Relaxed structures from a DFT study of Al on Si's site next to B on Si's site in Si (Fd-3m)

They can include metastable forms and reference structures, such as a clean host or a free molecule. Learned potentials proposed many of the starting structures, and made any amorphous part.

A periodic cell (AlBSi254, charge -1, net moment 1 μB), relaxed in DD-r2SCAN (8.5% exact exchange):
256
Lattice="-10.8755 10.8755 10.8755 10.8755 -10.8755 10.8755 10.8755 10.8755 -10.8755" pbc="T T T"
Si 9.515 9.516 -9.516
Si 8.155 10.877 -8.156
Si 12.232 9.513 -6.795
Si 10.871 5.436 -5.437
Si 8.146 8.155 -5.443
Si 5.441 10.877 -5.432
Si 5.432 16.301 -5.422
Si 14.949 4.085 -4.071
Si 6.792 6.792 -4.082
Si 12.229 6.797 -4.076
Si 4.077 9.516 -4.078
Si 9.504 9.514 -4.086
Si 6.806 12.233 -4.066
Si 4.079 14.945 -4.067
Si 10.871 2.719 -2.72
Si 16.314 2.725 -2.716
Si 8.152 5.436 -2.72
Si 13.594 5.451 -2.706
Si 5.438 8.155 -2.719
Si 10.859 8.161 -2.73
Si 2.717 10.875 -2.718
Si 8.173 10.877 -2.701
Si 5.438 13.588 -2.709
Si 14.953 1.362 -1.359
Si 6.792 4.074 -1.364
Si 12.229 4.081 -1.359
Si 4.077 6.79 -1.366
Si 9.513 6.794 -1.362
Si 6.799 9.514 -1.358
Si 12.215 9.5 -1.364
Si 4.077 12.231 -1.354
Si -0.001 0 -0.001
Si 2.717 2.718 -0.001
Si 8.147 2.713 -0.001
Si 13.593 2.724 0.001
Si 5.438 5.437 -0.001
Si 10.859 5.426 0.005
Si 2.716 8.152 -0.004
Si 8.16 8.157 0.001
Si 13.553 8.186 0.03
Si 5.439 10.873 0.003
Si 2.716 13.6 -0.004
Si 0.005 16.322 -0.001
Si 12.215 6.792 1.344
Si 4.079 -1.362 1.36
Si 9.515 -1.36 1.36
Si 14.955 -1.359 1.358
Si 1.357 1.36 1.36
Si 6.791 1.355 1.36
Si 12.232 1.362 1.357
Si 17.672 1.362 1.36
Si 4.077 4.079 1.359
Si 9.504 4.07 1.358
Si 14.949 4.087 1.364
Si 1.355 6.797 1.36
Si 6.799 6.799 1.358
Si 4.077 9.514 1.358
Si 9.529 9.513 1.357
Si 1.356 12.237 1.357
Si 6.801 12.233 1.363
Si -1.352 14.965 1.358
Si 4.078 14.954 1.36
Si 1.362 17.678 1.36
Si 10.875 -2.72 2.72
Si 2.718 -0.001 2.721
Si 8.155 0 2.721
Si 13.594 0.002 2.719
Si -0.004 2.722 2.719
Si 5.441 2.724 2.721
Si 10.875 2.722 2.72
Si 16.311 2.724 2.719
Si 2.717 5.438 2.719
Si 8.173 5.455 2.721
Si 13.594 5.456 2.719
Si -0.006 8.157 2.719
Si 5.439 8.159 2.718
Si 10.925 8.203 2.723
Si 2.716 10.875 2.719
Si 8.166 10.873 2.717
Si -0.004 13.594 2.72
Si 5.438 13.594 2.72
Si 2.718 16.314 2.72
Si -0.007 19.027 2.721
Si 4.078 -4.078 4.082
Si 9.516 -4.081 4.081
Si 6.796 -1.36 4.082
Si 12.233 -1.359 4.08
Si 17.666 -1.36 4.075
Si -1.36 1.359 4.081
Si 4.08 1.362 4.081
Si 9.516 1.361 4.079
Si 14.956 1.361 4.081
Si -4.079 4.08 4.083
Si 1.359 4.077 4.081
Si 6.806 4.091 4.077
Si 12.239 4.087 4.074
Si -1.363 6.797 4.083
Si 4.077 6.802 4.075
Si 9.547 6.829 4.07
Si -4.074 9.5 4.097
Si 1.356 9.513 4.081
Si 6.801 9.519 4.077
Si -1.369 12.23 4.074
Si 4.077 12.236 4.08
Si 1.356 14.953 4.079
Si -1.373 17.662 4.077
Si 5.438 -5.436 5.444
Si 2.718 -2.718 5.443
Si 8.153 -2.72 5.444
Si 13.593 -2.72 5.438
Si -0.001 0 5.442
Si 5.436 0 5.443
Si 10.871 0 5.441
Si -2.718 2.719 5.442
Si 2.717 2.718 5.442
Si 8.157 2.722 5.438
Si 13.593 2.722 5.438
Si -0.001 5.436 5.442
Si 5.438 5.447 5.432
Si 10.879 5.448 5.433
Si 2.716 8.152 5.444
Si 8.163 8.159 5.434
Si -0.004 10.876 5.438
Si 5.438 10.876 5.438
Si -2.73 13.59 5.433
Si 2.718 13.597 5.441
Si -2.708 8.161 5.453
Si 9.515 -6.798 6.797
Si 6.788 -4.071 6.81
Si 12.232 -4.081 6.797
Si 4.073 -1.356 6.806
Si 9.509 -1.356 6.804
Si 1.363 1.354 6.806
Si 6.796 1.364 6.8
Si 12.234 1.362 6.797
Si -1.356 4.074 6.805
Si 4.079 4.089 6.789
Si 9.519 4.086 6.793
Si -4.076 6.794 6.8
Si 1.36 6.787 6.81
Si 6.801 6.802 6.794
Si 12.243 6.829 6.766
Si -1.352 9.514 6.809
Si 4.078 9.516 6.798
Si 9.537 9.519 6.775
Si -4.112 12.226 6.766
Si 1.356 12.235 6.797
Si 6.799 12.237 6.797
Si -1.368 14.949 6.793
Si 13.593 -5.451 8.144
Si 5.432 2.734 8.145
Si 13.592 5.455 8.139
Si 10.879 8.159 8.15
Si -2.737 10.877 8.14
Si 8.169 10.876 8.144
Si -5.441 13.59 8.15
Si 8.152 -5.435 8.16
Si 5.427 -2.709 8.179
Si 10.869 -2.72 8.159
Si 2.718 -0.001 8.176
Si 8.143 -0.001 8.17
Si 0.004 2.714 8.167
Si 10.874 2.722 8.155
Si -2.718 5.436 8.16
Si 2.717 5.42 8.175
Si 8.157 5.441 8.155
Si -5.44 8.157 8.152
Si 0.005 8.155 8.166
Si 5.438 8.156 8.156
Si 2.718 10.877 8.158
Si 9.516 -9.514 9.514
Si 6.788 -6.785 9.525
Si 12.232 -6.798 9.514
Si 9.503 -4.07 9.524
Si 4.053 -4.049 9.546
Si 12.231 -1.36 9.517
Si 6.767 -1.335 9.546
Si -1.328 1.351 9.549
Si 4.093 1.378 9.512
Si 9.513 1.364 9.517
Si 1.367 4.046 9.549
Si -4.075 4.074 9.521
Si 6.799 4.08 9.513
Si 12.236 4.091 9.506
Si -6.797 6.799 9.513
Si -1.356 6.792 9.521
Si 4.079 6.794 9.518
Si 9.519 6.802 9.512
Si -4.081 9.514 9.513
Si 1.362 9.516 9.522
Si 6.804 9.517 9.509
Si -6.801 12.233 9.512
Si -1.373 12.233 9.506
Si 8.153 -8.151 10.875
Si 5.427 -5.416 10.885
Si 10.869 -5.436 10.874
Si 8.134 -2.709 10.885
Si 0.05 0.004 10.922
Si 5.407 0.04 10.905
Si 10.87 0 10.877
Si -2.713 2.715 10.878
Si 2.713 2.668 10.922
Si 8.167 2.734 10.88
Si -5.438 5.436 10.875
Si 0.003 5.43 10.878
Si 5.436 5.433 10.877
Si -8.156 8.159 10.874
Si -2.719 8.155 10.875
Si 2.72 8.154 10.879
Si 8.157 8.156 10.875
Si -5.442 10.873 10.874
Si -0.007 10.877 10.871
Si 5.441 10.877 10.872
Si 9.509 -6.791 12.239
Si 9.507 -1.356 12.239
Si 6.801 1.378 12.22
Si -1.338 4.056 12.238
Si 4.08 4.064 12.232
Si -4.072 6.79 12.236
Si 1.36 6.792 12.239
Si 6.795 6.794 12.234
Si 6.767 -4.049 12.259
Al 3.907 -1.189 12.406
Si 1.501 1.217 12.374
Si 8.143 -5.425 13.594
Si 5.407 -2.69 13.635
Si 8.137 0 13.594
Si 0.037 2.681 13.58
Si 5.391 2.668 13.599
Si -2.707 5.425 13.595
Si 2.721 5.428 13.592
Si 8.138 5.42 13.596
Si -5.434 8.152 13.596
Si 5.434 8.154 13.593
B 2.583 0.135 13.73
Si 1.501 -1.221 14.811
Si 3.939 1.217 14.812
Si -1.342 1.355 14.949
Si 6.764 4.046 14.946
Si 1.363 4.06 14.949
Si 4.093 -4.083 14.973
Si -4.077 4.077 14.956
Si 4.074 6.792 14.952
Si 2.714 -2.673 16.263
Si 0.037 -0.015 16.276
Si 5.391 0.004 16.263
Si -2.713 2.715 16.31
Si 2.733 2.681 16.276
Si 0.003 5.431 16.31
Si 5.434 5.43 16.31
Si 4.08 -1.363 17.659
Si 1.363 1.355 17.655
Si 4.074 4.056 17.651
Si 2.721 -0.003 19.023
Si 0.003 2.715 19.026
Si 1.36 -1.356 20.387

A periodic cell (AlBSi254, charge -2), relaxed in DD-r2SCAN (8.5% exact exchange):
256
Lattice="-10.8755 10.8755 10.8755 10.8755 -10.8755 10.8755 10.8755 10.8755 -10.8755" pbc="T T T"
Si 8.155 10.876 -8.156
Si 12.231 9.513 -6.793
Si 10.871 5.436 -5.436
Si 8.148 8.155 -5.441
Si 5.442 10.878 -5.431
Si 5.428 16.309 -5.429
Si 14.948 4.081 -4.075
Si 6.791 6.79 -4.083
Si 12.229 6.797 -4.073
Si 4.077 9.515 -4.078
Si 9.507 9.513 -4.082
Si 6.808 12.233 -4.064
Si 4.081 14.949 -4.069
Si 10.871 2.72 -2.72
Si 16.313 2.723 -2.717
Si 8.154 5.437 -2.719
Si 13.599 5.446 -2.711
Si 5.439 8.155 -2.719
Si 10.866 8.165 -2.723
Si 2.717 10.876 -2.718
Si 8.177 10.879 -2.697
Si 5.438 13.59 -2.711
Si 14.952 1.363 -1.358
Si 6.791 4.073 -1.366
Si 12.229 4.083 -1.359
Si 4.076 6.793 -1.363
Si 9.515 6.795 -1.361
Si 6.802 9.514 -1.357
Si 4.078 12.232 -1.354
Si 12.226 9.495 -1.349
Si 16.314 0.001 -0.001
Si 2.718 2.718 -0.003
Si 8.148 2.715 -0.001
Si 13.593 2.726 0.002
Si 5.439 5.438 -0.001
Si 10.866 5.433 0.009
Si 2.717 8.155 -0.001
Si 8.165 8.161 0.005
Si 5.441 10.874 0.004
Si 2.716 13.601 -0.005
Si 0.003 16.321 -0.001
Si 12.226 6.807 1.339
Si 4.078 -1.361 1.359
Si 9.515 -1.361 1.36
Si 14.954 -1.36 1.359
Si 20.39 -1.36 1.359
Si 1.359 1.358 1.359
Si 6.791 1.356 1.359
Si 12.231 1.363 1.357
Si 17.67 1.363 1.361
Si -1.363 4.081 1.364
Si 4.077 4.079 1.359
Si 9.506 4.074 1.357
Si 14.949 4.091 1.363
Si 1.354 6.798 1.361
Si 6.802 6.8 1.358
Si 4.078 9.515 1.359
Si 9.537 9.515 1.359
Si 1.355 12.238 1.357
Si 6.805 12.232 1.364
Si -1.356 14.962 1.357
Si 4.078 14.954 1.36
Si 1.362 17.678 1.359
Si 5.439 -2.721 2.72
Si 2.719 -0.001 2.721
Si 8.155 0 2.72
Si 13.594 0.002 2.719
Si -0.001 2.719 2.719
Si 5.442 2.725 2.722
Si 10.875 2.725 2.72
Si 16.311 2.726 2.72
Si 2.717 5.438 2.72
Si 8.177 5.459 2.723
Si 13.595 5.464 2.717
Si -0.008 8.158 2.719
Si 5.441 8.16 2.718
Si 10.942 8.216 2.73
Si 2.716 10.875 2.719
Si 8.174 10.876 2.72
Si -0.007 13.593 2.72
Si 5.44 13.593 2.719
Si 2.718 16.314 2.72
Si -0.008 19.027 2.722
Si 4.076 -4.077 4.083
Si 9.514 -4.08 4.082
Si 6.795 -1.358 4.083
Si 12.235 -1.36 4.078
Si 17.667 -1.361 4.075
Si -1.359 1.359 4.082
Si 4.08 1.362 4.082
Si 9.517 1.363 4.078
Si 14.956 1.363 4.082
Si -4.08 4.083 4.084
Si 1.359 4.077 4.082
Si 6.808 4.092 4.077
Si 12.241 4.091 4.071
Si -1.365 6.797 4.084
Si 4.078 6.802 4.076
Si 9.555 6.837 4.065
Si 1.355 9.513 4.082
Si 6.805 9.52 4.076
Si -1.374 12.228 4.072
Si 4.078 12.234 4.078
Si 1.355 14.952 4.078
Si -1.375 17.661 4.077
Si 5.438 -5.437 5.442
Si 2.718 -2.718 5.445
Si 8.154 -2.72 5.442
Si 13.594 -2.722 5.437
Si 0 0.001 5.444
Si 5.435 0 5.445
Si 10.874 -0.001 5.438
Si -2.719 2.72 5.442
Si 2.717 2.718 5.444
Si 8.157 2.722 5.44
Si 13.593 2.725 5.437
Si -0.003 5.437 5.442
Si 5.438 5.446 5.435
Si 10.88 5.451 5.433
Si -2.716 8.165 5.446
Si 2.715 8.151 5.445
Si 8.168 8.161 5.435
Si -0.007 10.876 5.437
Si 5.44 10.875 5.437
Si -2.734 13.589 5.433
Si 2.718 13.594 5.438
Si 9.513 -6.795 6.8
Si 6.789 -4.071 6.808
Si 12.23 -4.08 6.798
Si 4.074 -1.356 6.81
Si 9.512 -1.355 6.8
Si 1.366 1.352 6.811
Si 6.796 1.364 6.802
Si 12.234 1.363 6.796
Si -1.355 4.073 6.807
Si 4.081 4.087 6.793
Si 9.52 4.088 6.792
Si -4.078 6.795 6.798
Si 1.36 6.785 6.812
Si 6.803 6.803 6.792
Si 12.247 6.837 6.758
Si -1.356 9.513 6.806
Si 4.078 9.516 6.798
Si 9.534 9.528 6.779
Si -4.12 12.221 6.758
Si 1.355 12.234 6.796
Si 6.798 12.238 6.798
Si -1.37 14.948 6.792
Si 13.595 -5.447 8.148
Si 13.59 5.459 8.136
Si -5.443 8.161 8.147
Si 10.878 8.161 8.145
Si -2.741 10.879 8.136
Si 8.165 10.874 8.148
Si -5.443 13.591 8.145
Si 8.153 -5.436 8.159
Si 5.432 -2.715 8.175
Si 10.871 -2.72 8.159
Si 2.72 -0.002 8.183
Si 8.148 -0.005 8.165
Si 0.005 2.713 8.171
Si 5.428 2.727 8.153
Si 10.873 2.722 8.156
Si -2.72 5.437 8.159
Si 2.715 5.416 8.178
Si 8.156 5.44 8.157
Si 0.003 8.156 8.165
Si 5.438 8.154 8.157
Si 2.717 10.877 8.158
Si 9.514 -9.513 9.515
Si 6.789 -6.787 9.524
Si 12.23 -6.797 9.515
Si 4.054 -4.056 9.539
Si 9.505 -4.071 9.524
Si 12.23 -1.358 9.518
Si 6.774 -1.336 9.539
Si 4.098 1.367 9.527
Si 9.51 1.364 9.517
Si -4.072 4.073 9.522
Si 6.798 4.078 9.515
Si 12.236 4.092 9.504
Si -6.796 6.799 9.511
Si -1.355 6.79 9.522
Si 4.079 6.791 9.519
Si 9.52 6.803 9.51
Si -4.082 9.514 9.511
Si 1.362 9.515 9.522
Si 6.801 9.518 9.512
Si -6.803 12.232 9.507
Si -1.375 12.233 9.505
Si -1.321 1.346 9.557
Si 1.372 4.038 9.557
Si 8.154 -8.153 10.875
Si 5.432 -5.42 10.88
Si 10.871 -5.436 10.875
Si 2.716 -2.691 10.904
Si 8.137 -2.715 10.88
Si 0.067 0.01 10.935
Si 5.408 0.002 10.904
Si 10.867 0 10.877
Si -2.708 2.715 10.88
Si 2.707 2.651 10.935
Si 8.16 2.727 10.885
Si -5.438 5.437 10.874
Si 0.002 5.426 10.88
Si 5.432 5.428 10.88
Si -8.157 8.16 10.872
Si -2.72 8.155 10.874
Si 2.719 8.152 10.879
Si 8.156 8.154 10.875
Si -5.442 10.874 10.872
Si -0.007 10.878 10.871
Si 9.502 -1.356 12.239
Si 6.786 1.367 12.215
Si -1.342 4.059 12.248
Si 4.078 4.056 12.235
Si -4.075 6.793 12.237
Si 1.361 6.788 12.24
Si 6.794 6.791 12.233
Si 6.774 -4.056 12.259
Al 3.876 -1.158 12.437
Si 1.502 1.215 12.417
Si 8.148 -5.43 13.589
Si 5.408 -2.691 13.597
Si 8.13 -0.002 13.593
Si 0.037 2.681 13.574
Si 5.378 2.651 13.605
Si -2.711 5.429 13.593
Si 2.717 5.42 13.596
Si 8.134 5.416 13.598
Si 0 8.153 13.594
Si 5.433 8.152 13.594
B 2.635 0.083 13.678
Si 1.503 -1.178 14.81
Si 3.896 1.215 14.81
Si 6.756 4.038 14.941
Si 4.098 -4.069 14.962
Si 6.786 -1.38 14.962
Si -1.342 1.363 14.958
Si -4.078 4.079 14.958
Si 1.355 4.06 14.958
Si 4.073 6.788 14.951
Si 2.707 -2.66 16.246
Si 5.378 0.01 16.246
Si 0.037 -0.021 16.276
Si -2.715 2.715 16.31
Si 2.739 2.681 16.276
Si 0.002 5.432 16.31
Si 5.432 5.426 16.31
Si 4.078 -1.36 17.651
Si 1.355 1.363 17.655
Si 4.065 4.059 17.654
Si 2.717 0.001 19.014
Si 0.002 2.715 19.027
Si 1.362 -1.355 20.383
Si 0 -0.001 21.748

A periodic cell (AlBSi254), relaxed in r2SCAN:
256
Lattice="-10.8885 10.8885 10.8885 10.8885 -10.8885 10.8885 10.8885 10.8885 -10.8885" pbc="T T T"
Si 9.526 9.527 -9.527
Si 10.892 8.17 -8.166
Si 8.166 10.888 -8.165
Si 9.535 6.812 -6.804
Si 6.81 9.526 -6.799
Si 9.524 12.25 -6.804
Si 5.448 5.444 -5.444
Si 10.89 5.448 -5.441
Si 8.177 8.168 -5.434
Si 9.53 4.086 -4.08
Si 14.971 4.095 -4.07
Si 6.809 6.806 -4.081
Si 12.249 6.81 -4.078
Si 4.083 9.527 -4.083
Si 9.542 9.527 -4.067
Si 6.797 12.25 -4.092
Si 5.448 2.722 -2.722
Si 10.889 2.725 -2.718
Si 16.33 2.725 -2.719
Si 8.171 5.448 -2.718
Si 13.604 5.466 -2.7
Si 5.445 8.167 -2.721
Si 10.916 8.174 -2.692
Si 2.722 10.889 -2.722
Si 8.155 10.89 -2.734
Si 5.441 13.62 -2.734
Si 2.72 16.321 -2.712
Si 9.535 1.362 -1.353
Si 14.969 1.359 -1.359
Si 6.809 4.085 -1.36
Si 12.249 4.087 -1.356
Si 4.085 6.802 -1.363
Si 9.535 6.81 -1.356
Si 1.362 9.528 -1.359
Si 6.807 9.527 -1.36
Si 9.513 12.245 -1.38
Si 4.084 12.255 -1.366
Si 1.359 14.963 -1.353
Si -0.002 0 0
Si 5.446 0.003 0
Si 10.892 0 0.004
Si 16.332 -0.001 0
Si 2.721 2.723 0
Si 8.177 2.731 0.002
Si 13.61 2.725 0.002
Si -0.004 5.447 0.002
Si 5.445 5.444 0.001
Si 10.916 5.474 0.008
Si 2.722 8.166 0
Si 8.171 8.171 0.005
Si -0.004 10.888 0.002
Si 5.444 10.891 -0.002
Si 2.721 13.606 0.004
Si 2.718 19.052 0
Si 4.081 -1.36 1.358
Si 9.526 -1.362 1.361
Si 14.969 -1.364 1.363
Si 1.355 1.366 1.36
Si 6.809 1.366 1.36
Si 12.25 1.361 1.364
Si 17.691 1.359 1.363
Si 4.083 4.083 1.361
Si 9.542 4.099 1.361
Si 14.965 4.086 1.367
Si 1.362 6.806 1.363
Si 6.807 6.805 1.362
Si 12.294 6.849 1.357
Si -1.366 9.533 1.367
Si 4.085 9.529 1.363
Si 9.543 9.526 1.361
Si 1.36 12.248 1.364
Si 6.808 12.249 1.361
Si 4.082 14.972 1.361
Si 1.354 17.688 1.36
Si 5.444 -2.723 2.721
Si 10.887 -2.722 2.723
Si 16.334 -2.723 2.726
Si 2.719 0.002 2.723
Si 8.166 0.001 2.722
Si 13.607 0 2.725
Si -0.009 2.73 2.726
Si 5.44 2.717 2.722
Si 10.888 2.725 2.724
Si 16.33 2.725 2.722
Si 2.722 5.444 2.724
Si 8.155 5.432 2.724
Si 13.604 5.456 2.728
Si 10.877 8.148 2.738
Si -0.004 8.168 2.722
Si 5.444 8.163 2.726
Si 2.721 10.891 2.725
Si 8.169 10.885 2.719
Si -0.004 13.61 2.724
Si 5.443 13.611 2.723
Si -2.711 16.343 2.724
Si 2.72 16.332 2.722
Si 4.081 -4.082 4.082
Si 1.361 -1.359 4.084
Si 6.803 -1.36 4.082
Si 12.243 -1.363 4.089
Si 4.079 1.36 4.084
Si 9.524 1.362 4.084
Si 14.968 1.361 4.082
Si 1.359 4.085 4.085
Si 6.797 4.074 4.085
Si 12.247 4.084 4.085
Si -1.366 6.81 4.083
Si 4.084 6.8 4.089
Si 9.513 6.786 4.08
Si 1.36 9.53 4.082
Si 6.808 9.527 4.083
Si 12.281 9.478 4.051
Si -1.363 12.251 4.085
Si 4.084 12.255 4.089
Si -4.065 14.985 4.08
Si 1.359 14.974 4.084
Si 5.441 -5.442 5.448
Si 2.722 -2.72 5.447
Si 8.162 -2.72 5.448
Si 13.609 -2.722 5.445
Si 0 0.001 5.447
Si 5.441 -0.001 5.447
Si 16.328 0 5.44
Si -2.727 2.725 5.443
Si 2.72 2.721 5.447
Si 8.162 2.72 5.448
Si 13.608 2.725 5.444
Si -0.004 5.448 5.443
Si 10.884 5.442 5.449
Si -2.753 8.174 5.416
Si 2.721 8.17 5.44
Si 8.166 8.161 5.444
Si -0.004 10.889 5.444
Si 5.443 10.888 5.445
Si -2.721 13.614 5.449
Si 10.88 0.003 5.452
Si 5.441 5.432 5.454
Si 13.594 8.148 5.455
Si -5.427 10.904 5.455
Si 2.718 13.618 5.452
Si 6.801 -4.08 6.809
Si 12.249 -4.089 6.803
Si 4.077 -1.356 6.809
Si 9.514 -1.362 6.818
Si 1.358 1.363 6.806
Si 6.8 1.361 6.81
Si 12.248 1.362 6.808
Si -1.365 4.086 6.802
Si 4.082 4.067 6.822
Si 9.524 4.079 6.808
Si 14.971 4.099 6.79
Si -4.089 6.81 6.797
Si 1.359 6.812 6.797
Si 6.804 6.801 6.807
Si 12.252 6.786 6.819
Si -1.378 9.527 6.79
Si 4.082 9.527 6.806
Si 9.54 9.524 6.792
Si -4.065 12.245 6.819
Si 6.81 12.248 6.803
Si 1.359 12.25 6.808
Si 8.16 -5.439 8.172
Si 13.613 -5.45 8.161
Si 5.431 -2.71 8.186
Si 10.884 -2.72 8.17
Si 2.715 0.006 8.178
Si 8.143 0.005 8.189
Si -0.005 2.726 8.164
Si 5.436 2.694 8.197
Si 10.884 2.72 8.17
Si -2.727 5.448 8.161
Si 8.161 5.438 8.171
Si 2.72 5.454 8.155
Si -5.45 8.171 8.161
Si -0.011 8.168 8.155
Si 5.443 8.164 8.167
Si 10.888 8.161 8.166
Si -8.164 10.885 8.163
Si -2.711 10.89 8.177
Si 2.72 10.888 8.166
Si 8.171 10.885 8.161
Si 6.801 -6.802 9.531
Si 12.249 -6.808 9.522
Si 9.523 -4.08 9.531
Si 9.522 1.361 9.532
Si -4.085 4.085 9.523
Si 1.364 4.097 9.509
Si 6.8 4.074 9.532
Si -6.807 6.805 9.525
Si -1.364 6.806 9.523
Si 4.082 6.802 9.528
Si 9.525 6.801 9.528
Si -4.085 9.527 9.525
Si 1.354 9.526 9.522
Si 6.807 9.525 9.525
Si -6.806 12.249 9.524
Si 4.071 -4.051 9.56
Si 1.405 -1.365 9.572
Si 6.772 -1.35 9.56
Si 4.086 1.316 9.572
Si 8.163 -8.164 10.891
Si 5.431 -5.425 10.901
Si 8.146 -2.71 10.901
Si -0.011 0.016 10.87
Si -2.723 2.722 10.884
Si 2.705 2.732 10.87
Si 8.135 2.694 10.896
Si -5.446 5.444 10.887
Si -0.001 5.444 10.884
Si 5.439 5.439 10.893
Si 10.878 5.432 10.891
Si -2.724 8.167 10.887
Si 2.718 8.166 10.886
Si 8.165 8.164 10.889
Si 2.851 -2.571 11.04
Si 5.292 -0.13 11.04
B 4.234 -1.514 12.097
Si 9.514 -6.793 12.249
Si 1.392 1.329 12.201
Si 6.76 1.316 12.246
Si -1.348 4.069 12.246
Si 4.083 4.067 12.249
Si 9.51 4.067 12.25
Si -4.082 6.802 12.247
Si 1.36 6.802 12.249
Si 6.772 -4.051 12.261
Si 6.804 6.802 12.25
Al 2.888 -0.167 13.444
Si 5.292 -2.571 13.481
Si 8.143 -5.422 13.616
Si 8.154 0.006 13.617
Si 0.027 2.694 13.588
Si 5.462 2.732 13.627
Si -2.718 5.439 13.608
Si 2.725 5.44 13.607
Si 4.086 -4.039 14.927
Si 6.76 -1.365 14.927
Si 4.131 1.329 14.94
Si 6.8 -6.801 14.972
Si -1.339 1.348 14.959
Si -4.078 4.08 14.971
Si 1.373 4.06 14.959
Si -1.36 6.799 14.971
Si 4.083 6.802 14.972
Si 5.436 -5.414 16.305
Si 0.027 -0.023 16.305
Si -2.714 2.715 16.327
Si 2.744 2.694 16.305
Si 0.005 5.435 16.327
Si 4.083 -1.362 17.678
Si 1.373 1.348 17.671
Si -1.357 4.078 17.689
Si 4.086 4.069 17.681
Si 0.005 2.715 19.046
Si 1.36 -1.362 20.413
Si -1.36 1.36 20.41
